Relaxed surfaces of Y5Ir2Au (I4/mcm)

Miller indices refer to the conventional cell with roughly a = 7.7 Å, c = 13.5 Å. A slab's termination, or an adsorbate's site, needn't be the most stable one. Unless it was free, the lattice is the bulk crystal's, which may come from another functional.

A (213) slab (8 Au, 16 Ir and 40 Y atoms), relaxed in r2SCAN with the first 31 atoms held:
64
Lattice="8.6356 0 0 3.355 16.6874 0 0 0 27.5158" pbc="T T F"
Y 5.06 4.215 11.72
Au 7.921 8.825 11.721
Ir 3.603 10.009 12.03
Y 3.957 0.37 12.148
Ir 2.689 5.931 12.153
Y 6.163 11.485 12.185
Y 10.782 15.218 12.188
Y 1.926 3.085 12.4
Ir 1.163 0.24 12.648
Y 5.06 7.64 12.613
Y 9.679 11.373 12.616
Y 8.53 5.801 12.653
Ir 3.603 12.849 12.77
Y 7.427 1.955 13.081
Au 7.921 14.033 13.079
Y 1.926 8.294 13.758
Au 4.566 2.554 14.437
Y 5.06 14.632 14.435
Ir 8.884 3.739 14.745
Y 2.808 5.215 14.9
Y 7.427 8.948 14.903
Y 3.957 10.787 14.863
Ir 11.324 16.348 14.868
Y 10.561 13.502 15.116
Y 1.705 1.37 15.328
Y 6.324 5.103 15.331
Ir 9.798 10.657 15.363
Y 8.53 16.218 15.368
Ir 8.884 6.579 15.486
Au 4.566 7.763 15.794
Y 7.427 12.373 15.796
Y 5.387 14.489 7.893
Y 5.181 4.264 8.391
Au 11.35 15.16 9.332
Y 6.05 0.936 9.411
Ir 6.906 16.255 9.438
Ir 5.948 12.355 9.516
Y 2.069 4.782 9.616
Y 5.413 9.408 9.601
Y 1.102 1.006 9.846
Y 7.279 6.546 9.767
Ir 4.619 6.569 9.84
Y 8.358 13.976 9.858
Ir 3.691 2.483 9.977
Y 3.285 12.189 10.021
Au 7.81 3.589 10.345
Y 2.165 8.228 10.444
Y 5.343 14.605 11.126
Y 7.143 1.997 16.386
Au 4.568 13.105 16.948
Y 1.733 8.353 17.076
Ir 8.902 14.244 17.31
Y 9.168 4.445 17.497
Ir 7.933 9.827 17.511
Y 11.433 15.626 17.635
Y 4.108 2.587 17.69
Y 6.863 7.235 17.863
Ir 6.506 4.231 17.994
Ir 5.605 0.35 18.093
Y 5.48 10.576 18.1
Y 9.906 11.796 18.061
Y 6.538 15.374 18.14
Au 1.172 1.417 18.189
Y 7.102 2.109 19.619

A (101) slab (4 Au, 8 Ir and 20 Y atoms), relaxed in r2SCAN with the first 12 atoms held:
32
Lattice="7.6122 0 0 -3.8061 7.7516 0 0 0 28.3873" pbc="T T F"
Ir 4.844 5.373 11.87
Y -1.251 3.006 12.277
Au 3.806 1.073 12.624
Y 2.555 6.891 12.971
Ir 1.038 4.523 13.378
Y -1.251 6.251 14.106
Y 3.806 4.014 14.281
Y 1.251 1.777 14.457
Ir -1.038 3.505 15.185
Y 5.057 1.137 15.592
Au 3.806 6.955 15.939
Y 1.251 5.022 16.286
Y 0.439 0.501 7.796
Y 1.112 5.493 7.958
Ir -0.986 7.21 8.761
Y 5.133 4.949 9.009
Au -0.049 2.971 9.469
Y 5.016 1.015 9.622
Ir 2.863 6.534 9.731
Y 1.253 0.352 10.945
Y 0.042 5.939 11.039
Y 2.533 3.723 11.103
Ir 2.748 2.635 16.72
Y 5.063 4.391 17.397
Y -0.008 2.043 17.53
Y -1.192 7.688 18.047
Ir 4.848 1.765 18.516
Au 0.116 5.028 18.947
Y 2.441 7.152 19.022
Y 2.496 3.08 19.557
Ir 0.799 0.971 19.945
Y -1.172 2.732 20.502

A (100) slab (6 Au, 12 Ir and 30 Y atoms), relaxed in r2SCAN with the first 16 atoms held:
48
Lattice="7.6122 0 0 0 13.5058 0 0 0 25.6807" pbc="T T F"
Y 3.806 0 11.456
Au 3.806 3.376 11.456
Y 3.806 6.753 11.456
Au 3.806 10.129 11.456
Ir 1.038 0 12.494
Ir 6.575 6.753 12.494
Y 6.361 1.863 12.707
Y 1.251 4.89 12.707
Y 1.251 8.616 12.707
Y 6.361 11.643 12.707
Y 2.555 1.863 14.011
Y 5.057 4.89 14.011
Y 5.057 8.616 14.011
Y 2.555 11.643 14.011
Ir 4.844 0 14.225
Ir 2.769 6.753 14.225
Y 0.348 0 7.637
Y 7.264 6.753 7.637
Au 0 3.376 8.082
Au 0 10.129 8.082
Ir 2.805 0 8.869
Y 5.011 1.802 8.872
Y 2.601 4.951 8.872
Ir 4.807 6.753 8.869
Y 2.601 8.555 8.872
Y 5.011 11.704 8.872
Ir 6.625 0 10.19
Ir 0.987 6.753 10.19
Y 1.281 1.888 10.286
Y 6.331 4.865 10.286
Y 6.331 8.641 10.286
Y 1.281 11.618 10.286
Y 7.597 0 15.221
Y 0.015 6.753 15.221
Au 0 3.376 15.333
Au 0 10.129 15.333
Ir 2.74 0 16.243
Ir 4.872 6.753 16.243
Y 5.042 1.765 16.54
Y 2.571 4.988 16.54
Y 2.571 8.518 16.54
Y 5.042 11.741 16.54
Y 1.197 1.772 17.684
Y 6.416 4.981 17.684
Y 6.416 8.525 17.684
Y 1.197 11.733 17.684
Ir 6.745 0 17.879
Ir 0.867 6.753 17.879

A (215) slab (10 Au, 20 Ir and 50 Y atoms), relaxed in r2SCAN with the first 29 atoms held:
80
Lattice="13.8009 0 0 -3.3042 13.3995 0 0 0 25.5711" pbc="T T F"
Y 9.602 1.127 10.824
Y 12.973 0.678 10.877
Ir 4.294 12.362 11.017
Ir 1.622 9.147 11.112
Y 3.342 6.742 11.24
Y 6.879 11.198 11.211
Au 3.751 3.548 11.353
Y 0.552 3.862 11.573
Y 11.702 5.969 11.882
Y 9.05 8.075 12.191
Au 5.851 8.39 12.411
Y 6.261 5.196 12.524
Y 2.724 0.74 12.553
Ir 7.98 2.791 12.652
Ir 2.004 12.976 12.747
Y 0 10.811 12.94
Y 10.431 11.26 12.886
Y 3.37 10.363 12.993
Ir -2.004 8.646 13.133
Ir 9.125 5.431 13.228
Y 0.581 7.483 13.327
Y 10.845 3.027 13.356
Au 7.95 13.232 13.469
Y 8.055 0.147 13.689
Y 5.404 2.254 13.998
Y 2.752 4.36 14.307
Au -0.447 4.675 14.527
Y -0.037 1.481 14.64
Y 6.922 10.424 14.669
Y -0.027 0.168 7.653
Y 11.087 2.144 8.097
Y 5.179 12.686 8.332
Y 1.999 4.783 8.495
Y 1.591 8.163 8.47
Au 7.952 2.383 8.597
Ir 6.815 10.368 8.647
Y 12.394 5.382 8.724
Ir 4.124 6.835 8.684
Ir 0.14 2.637 8.817
Ir 8.045 12.92 8.916
Y 5.411 4.454 9.013
Y 9.533 10.423 9.093
Y 2.571 1.553 9.394
Y 6.9 7.727 9.393
Au 10.051 7.375 9.565
Y 4.3 9.681 9.764
Y 1.479 11.772 10.123
Ir 0.488 6.445 10.345
Au -1.758 12.163 10.28
Y 9.003 4.511 10.422
Y -1.247 8.953 10.443
Ir 11.601 3.352 10.569
Y 6.201 1.551 10.819
Ir -1.655 12.438 14.875
Ir 9.564 9.25 14.989
Y 10.903 6.654 15.08
Y 7.482 7.07 15.062
Y 4.076 7.606 15.128
Ir 5.535 4.887 15.299
Au 1.703 9.522 15.42
Y 1.264 12.661 15.446
Ir 2.831 1.73 15.525
Y 8.095 3.699 15.483
Y -1.508 9.83 15.776
Y 9.499 11.954 16.135
Au 7.049 0.773 16.337
Y 10.15 0.488 16.533
Y 0.939 6.812 16.691
Ir 5.97 8.744 16.76
Y 11.67 3.781 16.878
Ir 3.186 5.376 16.887
Y 4.248 11.024 16.942
Y 4.715 2.869 17.138
Ir 12.949 1.397 17.187
Ir 6.993 11.291 17.244
Y 1.249 3.419 17.295
Au 9.11 5.819 17.298
Y 1.73 0.069 17.45
Y 8.638 8.915 17.587
Y 5.628 6.321 17.883

A (105) slab (8 Au, 16 Ir and 40 Y atoms), relaxed in r2SCAN with the first 28 atoms held:
64
Lattice="7.6122 0 0 -3.8061 20.193 0 0 0 27.4561" pbc="T T F"
Y 0 4.517 11.533
Y 1.251 9.906 11.597
Ir 2.769 3.539 11.88
Y -1.251 18.092 11.904
Au 0 12.82 12.169
Y -1.251 7.547 12.434
Ir 6.575 1.907 12.459
Y 1.251 15.733 12.741
Y 3.806 0.93 12.806
Y 2.555 6.319 12.87
Y -2.555 14.505 13.177
Ir -2.769 20.145 13.153
Au 3.806 9.233 13.442
Y 5.057 3.96 13.707
Ir 1.038 18.514 13.731
Y 2.555 12.146 14.014
Y 1.251 2.732 14.143
Y 3.806 17.536 14.078
Y -1.251 10.918 14.45
Ir -1.038 16.558 14.425
Au 0 5.646 14.715
Y 6.361 0.373 14.98
Ir 2.769 14.927 15.004
Y 1.251 8.559 15.287
Y 0 13.949 15.351
Y -1.251 19.338 15.416
Y 5.057 7.331 15.723
Ir 4.844 12.971 15.698
Y 4.803 10.159 7.724
Y 1.267 8.717 8.256
Au -0.001 3.563 8.772
Ir 5.014 12.717 8.824
Y 0.038 11.796 8.869
Y 6.358 6.386 8.977
Y 2.57 5.135 9.446
Ir 2.711 10.819 9.385
Ir -1.074 9.186 9.686
Y -1.356 14.701 10
Y 2.699 13.59 10.233
Y 5.073 2.734 10.287
Y 3.85 8.223 10.375
Ir 1.071 7.137 10.549
Y 1.25 1.532 10.71
Ir 4.852 5.533 11.107
Y 5.144 11.245 11.12
Au 3.887 16.293 11.206
Y 2.564 19.245 11.524
Au 3.881 2.182 15.681
Y 1.272 16.928 16.177
Ir 1.02 11.363 16.335
Y 2.679 4.869 16.643
Y 3.816 10.309 16.561
Y -2.553 15.735 16.602
Y 6.196 3.776 16.907
Au 3.805 18.518 16.854
Ir -1.085 9.304 17.154
Ir 2.686 7.655 17.487
Y 2.561 13.331 17.454
Y -1.297 12.094 17.884
Ir 4.966 5.807 18.011
Y -0.002 6.683 17.959
Y 1.239 9.771 18.66
Y 4.788 8.375 19.157
Au 3.773 11.262 19.369
